Relaxed structures from a DFT study of W at the Σ3 (112)[1-10] symmetric tilt grain boundary in bcc Mo

They can include metastable forms and reference structures, such as a clean host or a free molecule. Learned potentials proposed many of the starting structures, and made any amorphous part.

A periodic cell (Mo119W), relaxed in r2SCAN with the first 18 atoms held:
120
Lattice="8.9117 0 0 4.4559 8.186 0 0 0 25.8702" pbc="T T T"
Mo 2.228 0.467 0
Mo 6.684 0.467 0
Mo 2.228 3.196 0
Mo 6.684 3.196 0
Mo 6.684 5.924 0
Mo 11.14 5.924 0
Mo 4.456 2.271 1.358
Mo 8.912 2.271 1.358
Mo 4.456 5 1.358
Mo 8.912 5 1.358
Mo 4.456 7.728 1.358
Mo 8.912 7.728 1.358
Mo 4.456 2.271 24.513
Mo 8.912 2.271 24.513
Mo 4.456 5 24.513
Mo 8.912 5 24.513
Mo 4.456 7.728 24.513
Mo 8.912 7.728 24.513
Mo 2.227 1.372 2.612
Mo 6.683 1.372 2.612
Mo 6.683 4.1 2.612
Mo 11.139 4.1 2.612
Mo 6.683 6.829 2.612
Mo 11.139 6.829 2.612
Mo 4.453 0.447 3.897
Mo 8.909 0.447 3.897
Mo 4.453 3.176 3.897
Mo 8.909 3.176 3.897
Mo 4.453 5.904 3.897
Mo 8.909 5.904 3.897
Mo 2.224 2.27 5.178
Mo 6.68 2.27 5.178
Mo 6.68 4.999 5.178
Mo 11.136 4.999 5.178
Mo 6.68 7.727 5.178
Mo 11.136 7.727 5.178
Mo 4.452 1.364 6.468
Mo 8.908 1.364 6.468
Mo 4.452 4.093 6.468
Mo 8.909 4.093 6.468
Mo 4.452 6.822 6.468
Mo 8.909 6.822 6.468
Mo 2.225 0.458 7.759
Mo 6.681 0.458 7.759
Mo 2.225 3.187 7.758
Mo 6.681 3.187 7.759
Mo 6.681 5.916 7.759
Mo 11.137 5.915 7.76
Mo 4.452 2.282 9.038
Mo 8.906 2.281 9.038
Mo 4.451 5.011 9.039
Mo 8.908 5.011 9.039
Mo 4.451 7.739 9.04
Mo 8.908 7.739 9.04
Mo 2.222 1.356 10.325
Mo 6.678 1.357 10.325
Mo 6.678 4.086 10.325
Mo 11.134 4.084 10.327
Mo 6.678 6.813 10.324
Mo 11.134 6.815 10.326
Mo 4.447 0.459 11.579
Mo 8.906 0.459 11.579
Mo 4.449 3.187 11.577
Mo 8.905 3.187 11.577
Mo 4.448 5.916 11.579
Mo 8.905 5.916 11.579
W 2.219 2.258 12.938
Mo 6.674 2.259 12.938
Mo 6.675 4.985 12.938
Mo 11.131 4.988 12.938
Mo 6.675 7.713 12.938
Mo 11.131 7.72 12.938
Mo 4.446 0.453 14.293
Mo 8.905 0.453 14.293
Mo 4.447 3.18 14.294
Mo 8.903 3.18 14.294
Mo 4.447 5.909 14.293
Mo 8.903 5.91 14.293
Mo 2.22 1.353 15.549
Mo 6.676 1.353 15.548
Mo 2.221 4.08 15.547
Mo 6.677 4.082 15.548
Mo 6.676 6.809 15.549
Mo 11.132 6.811 15.548
Mo 4.452 2.277 16.835
Mo 8.906 2.277 16.835
Mo 4.45 5.006 16.834
Mo 8.907 5.006 16.834
Mo 4.45 7.734 16.833
Mo 8.907 7.734 16.833
Mo 2.224 0.454 18.114
Mo 6.679 0.454 18.113
Mo 2.224 3.182 18.114
Mo 6.679 3.183 18.114
Mo 6.679 5.911 18.113
Mo 11.135 5.911 18.112
Mo 4.452 1.361 19.404
Mo 8.908 1.361 19.404
Mo 4.452 4.09 19.404
Mo 8.908 4.09 19.403
Mo 4.451 6.819 19.403
Mo 8.908 6.819 19.403
Mo 2.224 2.269 20.694
Mo 6.68 2.269 20.694
Mo 6.68 4.998 20.694
Mo 11.136 4.998 20.694
Mo 6.68 7.726 20.695
Mo 11.136 7.726 20.694
Mo 4.453 0.445 21.974
Mo 8.909 0.445 21.974
Mo 4.453 3.174 21.974
Mo 8.909 3.174 21.974
Mo 4.453 5.903 21.974
Mo 8.909 5.903 21.974
Mo 2.227 1.37 23.26
Mo 6.683 1.37 23.259
Mo 6.683 4.099 23.26
Mo 11.139 4.099 23.259
Mo 6.683 6.828 23.26
Mo 11.139 6.828 23.259

A periodic cell (Mo119W), relaxed in r2SCAN with the first 18 atoms held:
120
Lattice="8.9117 0 0 4.4559 8.186 0 0 0 25.8702" pbc="T T T"
Mo 2.228 0.467 0
Mo 6.684 0.467 0
Mo 2.228 3.196 0
Mo 6.684 3.196 0
Mo 6.684 5.924 0
Mo 11.14 5.924 0
Mo 4.456 2.271 1.358
Mo 8.912 2.271 1.358
Mo 4.456 5 1.358
Mo 8.912 5 1.358
Mo 4.456 7.728 1.358
Mo 8.912 7.728 1.358
Mo 4.456 2.271 24.513
Mo 8.912 2.271 24.513
Mo 4.456 5 24.513
Mo 8.912 5 24.513
Mo 4.456 7.728 24.513
Mo 8.912 7.728 24.513
Mo 2.227 1.371 2.611
Mo 6.683 1.371 2.612
Mo 6.683 4.1 2.612
Mo 11.139 4.1 2.612
Mo 6.683 6.829 2.611
Mo 11.139 6.828 2.612
Mo 4.453 0.446 3.897
Mo 8.909 0.446 3.897
Mo 4.453 3.175 3.897
Mo 8.909 3.175 3.897
Mo 4.452 5.904 3.897
Mo 8.909 5.904 3.897
Mo 2.224 2.269 5.177
Mo 6.68 2.269 5.178
Mo 6.68 4.997 5.177
Mo 11.136 4.997 5.178
Mo 6.68 7.726 5.176
Mo 11.136 7.726 5.178
Mo 4.453 1.362 6.467
Mo 8.907 1.362 6.467
Mo 4.452 4.091 6.468
Mo 8.908 4.091 6.468
Mo 4.452 6.82 6.468
Mo 8.908 6.82 6.468
Mo 2.224 0.456 7.757
Mo 6.681 0.456 7.758
Mo 2.225 3.184 7.76
Mo 6.68 3.186 7.758
Mo 6.681 5.912 7.758
Mo 11.136 5.915 7.759
Mo 4.452 2.279 9.038
Mo 8.906 2.279 9.038
Mo 4.452 5.008 9.039
Mo 8.906 5.008 9.039
Mo 4.452 7.737 9.041
Mo 8.906 7.737 9.041
W 2.222 1.354 10.326
Mo 6.677 1.354 10.325
Mo 6.677 4.081 10.325
Mo 11.133 4.085 10.325
Mo 6.678 6.81 10.325
Mo 11.133 6.811 10.324
Mo 4.452 0.452 11.58
Mo 8.901 0.453 11.579
Mo 4.447 3.182 11.579
Mo 8.905 3.182 11.579
Mo 4.447 5.91 11.58
Mo 8.905 5.91 11.58
Mo 2.219 2.259 12.939
Mo 6.674 2.261 12.939
Mo 6.674 4.988 12.937
Mo 11.13 4.989 12.939
Mo 6.674 7.719 12.935
Mo 11.13 7.717 12.939
Mo 4.446 0.456 14.295
Mo 8.904 0.456 14.295
Mo 4.449 3.185 14.295
Mo 8.901 3.185 14.295
Mo 4.447 5.913 14.294
Mo 8.903 5.913 14.294
Mo 6.676 1.356 15.548
Mo 6.676 4.085 15.549
Mo 11.132 4.084 15.548
Mo 6.676 6.814 15.547
Mo 11.132 6.814 15.548
Mo 2.22 1.356 15.551
Mo 4.451 2.281 16.834
Mo 8.906 2.281 16.834
Mo 4.45 5.009 16.834
Mo 8.906 5.009 16.834
Mo 4.45 7.738 16.834
Mo 8.906 7.738 16.834
Mo 2.223 0.456 18.113
Mo 6.679 0.456 18.113
Mo 2.223 3.185 18.114
Mo 6.679 3.185 18.113
Mo 6.679 5.914 18.114
Mo 11.135 5.913 18.113
Mo 4.452 1.363 19.404
Mo 8.908 1.363 19.404
Mo 4.452 4.092 19.404
Mo 8.908 4.092 19.404
Mo 4.452 6.821 19.404
Mo 8.907 6.821 19.404
Mo 2.224 2.271 20.695
Mo 6.68 2.271 20.695
Mo 6.68 4.999 20.694
Mo 11.136 4.999 20.695
Mo 6.68 7.728 20.694
Mo 11.136 7.728 20.694
Mo 4.453 0.446 21.974
Mo 8.909 0.446 21.974
Mo 4.453 3.175 21.974
Mo 8.909 3.175 21.974
Mo 4.453 5.904 21.974
Mo 8.909 5.904 21.974
Mo 2.227 1.371 23.26
Mo 6.683 1.371 23.26
Mo 6.683 4.099 23.26
Mo 11.139 4.099 23.26
Mo 6.683 6.828 23.259
Mo 11.139 6.828 23.259

A periodic cell (Mo119W), relaxed in r2SCAN with the first 18 atoms held:
120
Lattice="8.9117 0 0 4.4559 8.186 0 0 0 25.8702" pbc="T T T"
Mo 2.228 0.467 0
Mo 6.684 0.467 0
Mo 2.228 3.196 0
Mo 6.684 3.196 0
Mo 6.684 5.924 0
Mo 11.14 5.924 0
Mo 4.456 2.271 1.358
Mo 8.912 2.271 1.358
Mo 4.456 5 1.358
Mo 8.912 5 1.358
Mo 4.456 7.728 1.358
Mo 8.912 7.728 1.358
Mo 4.456 2.271 24.513
Mo 8.912 2.271 24.513
Mo 4.456 5 24.513
Mo 8.912 5 24.513
Mo 4.456 7.728 24.513
Mo 8.912 7.728 24.513
Mo 2.227 1.372 2.611
Mo 6.683 1.372 2.611
Mo 6.683 4.101 2.611
Mo 11.139 4.101 2.611
Mo 6.683 6.83 2.612
Mo 11.139 6.83 2.612
Mo 4.453 0.448 3.897
Mo 8.909 0.448 3.897
Mo 4.453 3.177 3.897
Mo 8.909 3.177 3.897
Mo 4.453 5.905 3.897
Mo 8.909 5.905 3.897
Mo 2.223 2.271 5.178
Mo 6.679 2.271 5.178
Mo 6.68 5 5.178
Mo 11.135 5 5.178
Mo 6.679 7.728 5.178
Mo 11.135 7.728 5.178
Mo 4.452 1.366 6.468
Mo 8.908 1.366 6.467
Mo 4.452 4.095 6.468
Mo 8.908 4.094 6.468
Mo 4.452 6.823 6.467
Mo 8.908 6.823 6.468
Mo 2.225 0.46 7.757
Mo 6.679 0.46 7.757
Mo 2.224 3.189 7.758
Mo 6.68 3.189 7.759
Mo 6.68 5.917 7.759
Mo 11.136 5.917 7.759
Mo 4.451 2.284 9.039
Mo 8.907 2.284 9.04
Mo 4.451 5.011 9.039
Mo 8.907 5.014 9.04
Mo 4.451 7.739 9.036
Mo 8.907 7.741 9.039
Mo 2.222 1.36 10.323
Mo 6.676 1.36 10.323
Mo 6.676 4.089 10.326
Mo 11.133 4.089 10.326
Mo 6.677 6.818 10.326
Mo 11.133 6.817 10.326
Mo 4.448 0.462 11.581
W 8.904 0.461 11.579
Mo 4.448 3.188 11.578
Mo 8.904 3.192 11.578
Mo 4.448 5.919 11.579
Mo 8.904 5.92 11.578
Mo 2.215 2.256 12.94
Mo 6.677 2.256 12.94
Mo 6.674 4.986 12.939
Mo 11.13 4.986 12.939
Mo 6.673 7.717 12.938
Mo 11.131 7.717 12.938
Mo 4.447 0.448 14.295
Mo 8.902 0.448 14.299
Mo 4.447 3.177 14.293
Mo 8.902 3.179 14.295
Mo 4.447 5.903 14.296
Mo 8.902 5.907 14.292
Mo 2.221 1.351 15.549
Mo 6.675 1.351 15.549
Mo 6.676 4.079 15.549
Mo 11.131 4.079 15.549
Mo 6.676 6.807 15.551
Mo 11.132 6.807 15.551
Mo 4.45 2.275 16.834
Mo 8.906 2.275 16.835
Mo 4.45 5.003 16.834
Mo 8.906 5.003 16.834
Mo 4.45 7.732 16.836
Mo 8.906 7.732 16.834
Mo 2.223 0.452 18.114
Mo 6.679 0.452 18.114
Mo 2.223 3.181 18.114
Mo 6.679 3.181 18.114
Mo 6.679 5.909 18.114
Mo 11.135 5.909 18.114
Mo 4.451 1.36 19.404
Mo 8.907 1.36 19.404
Mo 4.451 4.088 19.404
Mo 8.907 4.089 19.404
Mo 4.451 6.817 19.404
Mo 8.907 6.817 19.404
Mo 2.224 2.268 20.695
Mo 6.68 2.268 20.695
Mo 6.68 4.997 20.695
Mo 11.136 4.997 20.695
Mo 6.68 7.725 20.695
Mo 11.135 7.725 20.695
Mo 4.453 0.445 21.974
Mo 8.908 0.444 21.974
Mo 4.453 3.173 21.974
Mo 8.909 3.173 21.974
Mo 4.453 5.902 21.974
Mo 8.908 5.902 21.974
Mo 2.227 1.37 23.26
Mo 6.683 1.37 23.26
Mo 6.683 4.098 23.26
Mo 11.138 4.098 23.26
Mo 6.683 6.827 23.26
Mo 11.138 6.827 23.26

A slab (Mo119W), relaxed in r2SCAN with the first 18 atoms held:
120
Lattice="8.9117 0 0 4.4559 8.186 0 0 0 37.14" pbc="T T F"
Mo 4.454 2.361 16.59
Mo 8.91 2.361 16.59
Mo 4.454 5.09 16.59
Mo 8.91 5.09 16.59
Mo 4.454 7.818 16.59
Mo 8.91 7.818 16.59
Mo 2.226 0.507 17.919
Mo 6.682 0.507 17.919
Mo 2.226 3.236 17.919
Mo 6.682 3.236 17.919
Mo 6.682 5.965 17.919
Mo 11.138 5.965 17.919
Mo 4.454 2.205 19.281
Mo 8.91 2.205 19.281
Mo 4.454 4.934 19.281
Mo 8.91 4.934 19.281
Mo 4.454 7.663 19.281
Mo 8.91 7.663 19.281
Mo 4.452 0.482 6.511
Mo 8.908 0.482 6.511
Mo 4.452 3.21 6.51
Mo 8.908 3.21 6.51
Mo 4.452 5.939 6.511
Mo 8.908 5.939 6.511
Mo 2.224 1.407 7.585
Mo 6.68 1.407 7.585
Mo 6.68 4.135 7.585
Mo 11.136 4.135 7.585
Mo 6.68 6.864 7.585
Mo 11.136 6.864 7.585
Mo 4.454 2.392 8.878
Mo 8.91 2.392 8.878
Mo 4.454 5.121 8.878
Mo 8.91 5.121 8.878
Mo 4.454 7.849 8.878
Mo 8.91 7.849 8.878
Mo 2.226 0.547 10.158
Mo 6.682 0.547 10.158
Mo 2.226 3.275 10.157
Mo 6.682 3.275 10.158
Mo 6.682 6.004 10.157
Mo 11.138 6.004 10.158
Mo 4.454 1.45 11.485
Mo 8.91 1.45 11.485
Mo 4.454 4.179 11.485
Mo 8.91 4.179 11.485
Mo 4.454 6.908 11.485
Mo 8.91 6.908 11.485
Mo 2.226 2.341 12.752
Mo 6.682 2.341 12.752
Mo 6.682 5.07 12.752
Mo 11.138 5.07 12.752
Mo 6.682 7.799 12.752
Mo 11.138 7.799 12.752
Mo 4.454 0.536 14.034
Mo 8.91 0.536 14.034
Mo 4.454 3.265 14.034
Mo 8.91 3.265 14.034
Mo 4.454 5.993 14.034
Mo 8.91 5.993 14.034
Mo 2.226 1.451 15.311
Mo 6.682 1.451 15.311
Mo 6.682 4.18 15.311
Mo 11.138 4.18 15.311
Mo 6.682 6.908 15.311
Mo 11.138 6.908 15.31
Mo 2.227 1.326 20.534
Mo 6.682 1.326 20.534
Mo 2.227 4.054 20.534
Mo 6.682 4.055 20.534
Mo 6.683 6.783 20.534
Mo 11.138 6.783 20.534
Mo 4.455 0.398 21.833
Mo 8.911 0.398 21.832
Mo 4.455 3.127 21.833
Mo 8.911 3.127 21.833
Mo 4.454 5.856 21.833
Mo 8.911 5.856 21.833
Mo 2.228 2.227 23.104
Mo 6.684 2.228 23.104
Mo 6.683 4.956 23.104
Mo 11.139 4.956 23.105
Mo 6.684 7.684 23.102
Mo 11.139 7.685 23.104
Mo 4.457 1.304 24.397
Mo 8.911 1.304 24.397
Mo 4.456 4.033 24.398
Mo 8.912 4.033 24.398
Mo 4.456 6.762 24.399
Mo 8.912 6.762 24.399
Mo 2.228 0.41 25.663
Mo 6.684 0.409 25.662
Mo 2.228 3.139 25.662
Mo 6.684 3.138 25.662
Mo 6.684 5.865 25.662
Mo 11.14 5.868 25.662
Mo 4.458 2.237 26.987
Mo 8.91 2.237 26.987
Mo 4.456 4.966 26.99
Mo 8.911 4.966 26.99
Mo 4.457 7.694 26.991
Mo 8.911 7.694 26.991
W 2.228 1.352 28.261
Mo 6.684 1.352 28.27
Mo 2.228 4.081 28.267
Mo 6.684 4.081 28.268
Mo 6.684 6.806 28.265
Mo 11.14 6.81 28.268
Mo 4.454 0.37 29.559
Mo 8.913 0.37 29.559
Mo 4.452 3.097 29.561
Mo 8.915 3.098 29.56
Mo 4.456 5.824 29.56
Mo 8.911 5.824 29.56
Mo 6.684 2.171 30.637
Mo 6.684 4.895 30.638
Mo 11.14 4.9 30.641
Mo 6.684 7.639 30.631
Mo 11.14 7.626 30.638
Mo 2.228 2.188 30.656

A slab (Mo119W), relaxed in r2SCAN with the first 18 atoms held:
120
Lattice="8.9117 0 0 4.4559 8.186 0 0 0 37.14" pbc="T T F"
Mo 4.454 2.361 16.59
Mo 8.91 2.361 16.59
Mo 4.454 5.09 16.59
Mo 8.91 5.09 16.59
Mo 4.454 7.818 16.59
Mo 8.91 7.818 16.59
Mo 2.226 0.507 17.919
Mo 6.682 0.507 17.919
Mo 2.226 3.236 17.919
Mo 6.682 3.236 17.919
Mo 6.682 5.965 17.919
Mo 11.138 5.965 17.919
Mo 4.454 2.205 19.281
Mo 8.91 2.205 19.281
Mo 4.454 4.934 19.281
Mo 8.91 4.934 19.281
Mo 4.454 7.663 19.281
Mo 8.91 7.663 19.281
Mo 4.452 0.481 6.512
Mo 8.908 0.481 6.512
Mo 4.452 3.21 6.512
Mo 8.908 3.21 6.512
Mo 4.452 5.939 6.513
Mo 8.908 5.939 6.513
Mo 2.224 1.406 7.587
Mo 6.68 1.406 7.587
Mo 6.68 4.135 7.587
Mo 11.136 4.135 7.587
Mo 6.68 6.864 7.587
Mo 11.136 6.864 7.587
Mo 4.454 2.392 8.88
Mo 8.91 2.392 8.88
Mo 4.454 5.12 8.88
Mo 8.91 5.12 8.88
Mo 4.454 7.849 8.88
Mo 8.91 7.849 8.88
Mo 2.226 0.546 10.159
Mo 6.682 0.546 10.159
Mo 2.226 3.275 10.159
Mo 6.682 3.275 10.159
Mo 6.682 6.003 10.159
Mo 11.138 6.003 10.159
Mo 4.454 1.45 11.487
Mo 8.91 1.45 11.487
Mo 4.454 4.179 11.486
Mo 8.91 4.179 11.486
Mo 4.454 6.907 11.486
Mo 8.91 6.907 11.486
Mo 2.226 2.341 12.752
Mo 6.682 2.341 12.752
Mo 6.682 5.07 12.752
Mo 11.138 5.07 12.752
Mo 6.682 7.798 12.752
Mo 11.138 7.798 12.752
Mo 4.454 0.536 14.035
Mo 8.91 0.536 14.035
Mo 4.454 3.264 14.035
Mo 8.91 3.264 14.035
Mo 4.454 5.993 14.035
Mo 8.91 5.993 14.035
Mo 2.226 1.451 15.311
Mo 6.682 1.451 15.311
Mo 6.682 4.18 15.311
Mo 11.138 4.18 15.311
Mo 6.682 6.908 15.311
Mo 11.138 6.908 15.311
Mo 2.227 1.326 20.534
Mo 6.682 1.326 20.534
Mo 2.227 4.054 20.533
Mo 6.683 4.054 20.533
Mo 6.682 6.783 20.534
Mo 11.138 6.783 20.534
Mo 4.455 0.398 21.832
Mo 8.911 0.398 21.832
Mo 4.455 3.127 21.832
Mo 8.911 3.127 21.832
Mo 4.455 5.855 21.831
Mo 8.911 5.856 21.832
Mo 2.228 2.227 23.103
Mo 6.684 2.227 23.103
Mo 6.684 4.956 23.103
Mo 11.139 4.956 23.103
Mo 6.683 7.684 23.103
Mo 11.14 7.684 23.103
Mo 4.456 1.304 24.397
Mo 8.912 1.305 24.396
Mo 4.456 4.033 24.397
Mo 8.912 4.033 24.397
Mo 4.456 6.761 24.396
Mo 8.912 6.761 24.397
Mo 2.229 0.408 25.658
Mo 6.683 0.408 25.658
Mo 2.228 3.138 25.66
Mo 6.684 3.138 25.66
Mo 6.684 5.866 25.661
Mo 11.139 5.866 25.66
Mo 4.456 2.236 26.988
Mo 8.912 2.236 26.987
Mo 4.456 4.963 26.988
Mo 8.912 4.965 26.988
Mo 4.456 7.692 26.983
Mo 8.912 7.693 26.988
Mo 2.228 1.351 28.263
Mo 6.685 1.351 28.263
Mo 2.231 4.082 28.267
Mo 6.682 4.082 28.267
Mo 6.685 6.81 28.267
Mo 11.14 6.81 28.267
Mo 4.456 0.372 29.556
W 8.912 0.373 29.55
Mo 4.456 3.097 29.559
Mo 8.912 3.102 29.555
Mo 4.456 5.832 29.559
Mo 8.911 5.826 29.556
Mo 2.219 2.163 30.634
Mo 6.694 2.163 30.634
Mo 6.684 4.903 30.635
Mo 11.142 4.903 30.635
Mo 6.687 7.629 30.644
Mo 11.138 7.629 30.644

A slab (Mo119W), relaxed in r2SCAN with the first 18 atoms held:
120
Lattice="8.9117 0 0 4.4559 8.186 0 0 0 37.14" pbc="T T F"
Mo 4.454 2.361 16.59
Mo 8.91 2.361 16.59
Mo 4.454 5.09 16.59
Mo 8.91 5.09 16.59
Mo 4.454 7.818 16.59
Mo 8.91 7.818 16.59
Mo 2.226 0.507 17.919
Mo 6.682 0.507 17.919
Mo 2.226 3.236 17.919
Mo 6.682 3.236 17.919
Mo 6.682 5.965 17.919
Mo 11.138 5.965 17.919
Mo 4.454 2.205 19.281
Mo 8.91 2.205 19.281
Mo 4.454 4.934 19.281
Mo 8.91 4.934 19.281
Mo 4.454 7.663 19.281
Mo 8.91 7.663 19.281
Mo 4.453 0.479 6.511
Mo 8.909 0.479 6.511
Mo 4.453 3.207 6.511
Mo 8.909 3.207 6.511
Mo 4.453 5.936 6.511
Mo 8.909 5.936 6.511
Mo 2.225 1.403 7.586
Mo 6.681 1.403 7.586
Mo 6.681 4.132 7.586
Mo 11.137 4.132 7.586
Mo 6.681 6.861 7.586
Mo 11.137 6.861 7.586
Mo 4.455 2.389 8.879
Mo 8.91 2.389 8.879
Mo 4.455 5.118 8.879
Mo 8.91 5.118 8.879
Mo 4.455 7.846 8.879
Mo 8.91 7.846 8.879
Mo 2.227 0.544 10.158
Mo 6.683 0.544 10.158
Mo 2.227 3.272 10.158
Mo 6.683 3.272 10.158
Mo 6.683 6.001 10.158
Mo 11.139 6.001 10.158
Mo 4.455 1.448 11.486
Mo 8.911 1.448 11.486
Mo 4.455 4.177 11.486
Mo 8.911 4.177 11.486
Mo 4.455 6.905 11.486
Mo 8.911 6.905 11.486
Mo 2.226 2.34 12.752
Mo 6.682 2.34 12.752
Mo 6.682 5.068 12.752
Mo 11.138 5.068 12.752
Mo 6.682 7.797 12.752
Mo 11.138 7.797 12.752
Mo 4.454 0.535 14.035
Mo 8.91 0.535 14.035
Mo 4.455 3.263 14.035
Mo 8.91 3.263 14.035
Mo 4.455 5.992 14.035
Mo 8.91 5.992 14.035
Mo 2.227 1.45 15.311
Mo 6.682 1.45 15.311
Mo 6.682 4.179 15.311
Mo 11.138 4.179 15.311
Mo 6.682 6.908 15.311
Mo 11.138 6.908 15.311
Mo 2.227 1.326 20.534
Mo 6.683 1.326 20.534
Mo 2.227 4.055 20.533
Mo 6.683 4.055 20.534
Mo 6.683 6.783 20.533
Mo 11.139 6.784 20.534
Mo 4.455 0.399 21.832
Mo 8.911 0.399 21.832
Mo 4.455 3.128 21.832
Mo 8.912 3.128 21.832
Mo 4.456 5.856 21.832
Mo 8.911 5.856 21.832
Mo 2.228 2.229 23.103
Mo 6.684 2.228 23.103
Mo 6.684 4.957 23.103
Mo 11.14 4.957 23.103
Mo 6.684 7.685 23.104
Mo 11.14 7.685 23.103
Mo 4.458 1.305 24.397
Mo 8.912 1.305 24.397
Mo 4.457 4.034 24.398
Mo 8.912 4.034 24.398
Mo 4.456 6.762 24.398
Mo 8.914 6.763 24.398
Mo 2.229 0.409 25.656
Mo 6.685 0.409 25.662
Mo 2.229 3.139 25.659
Mo 6.685 3.139 25.662
Mo 6.685 5.868 25.663
Mo 11.141 5.867 25.662
Mo 4.46 2.237 26.986
Mo 8.91 2.237 26.986
Mo 4.458 4.967 26.988
Mo 8.912 4.967 26.988
Mo 4.457 7.693 26.989
Mo 8.913 7.693 26.989
Mo 2.23 1.351 28.254
Mo 6.686 1.353 28.268
Mo 2.23 4.085 28.265
Mo 6.686 4.084 28.267
Mo 6.686 6.811 28.267
Mo 11.142 6.813 28.271
Mo 4.455 0.373 29.566
Mo 8.915 0.373 29.567
Mo 4.462 3.1 29.556
Mo 8.909 3.1 29.556
Mo 4.459 5.828 29.558
Mo 8.912 5.828 29.558
W 2.23 2.165 30.621
Mo 6.686 2.173 30.639
Mo 6.686 4.902 30.635
Mo 11.142 4.886 30.641
Mo 11.142 7.633 30.638
Mo 6.686 7.653 30.646
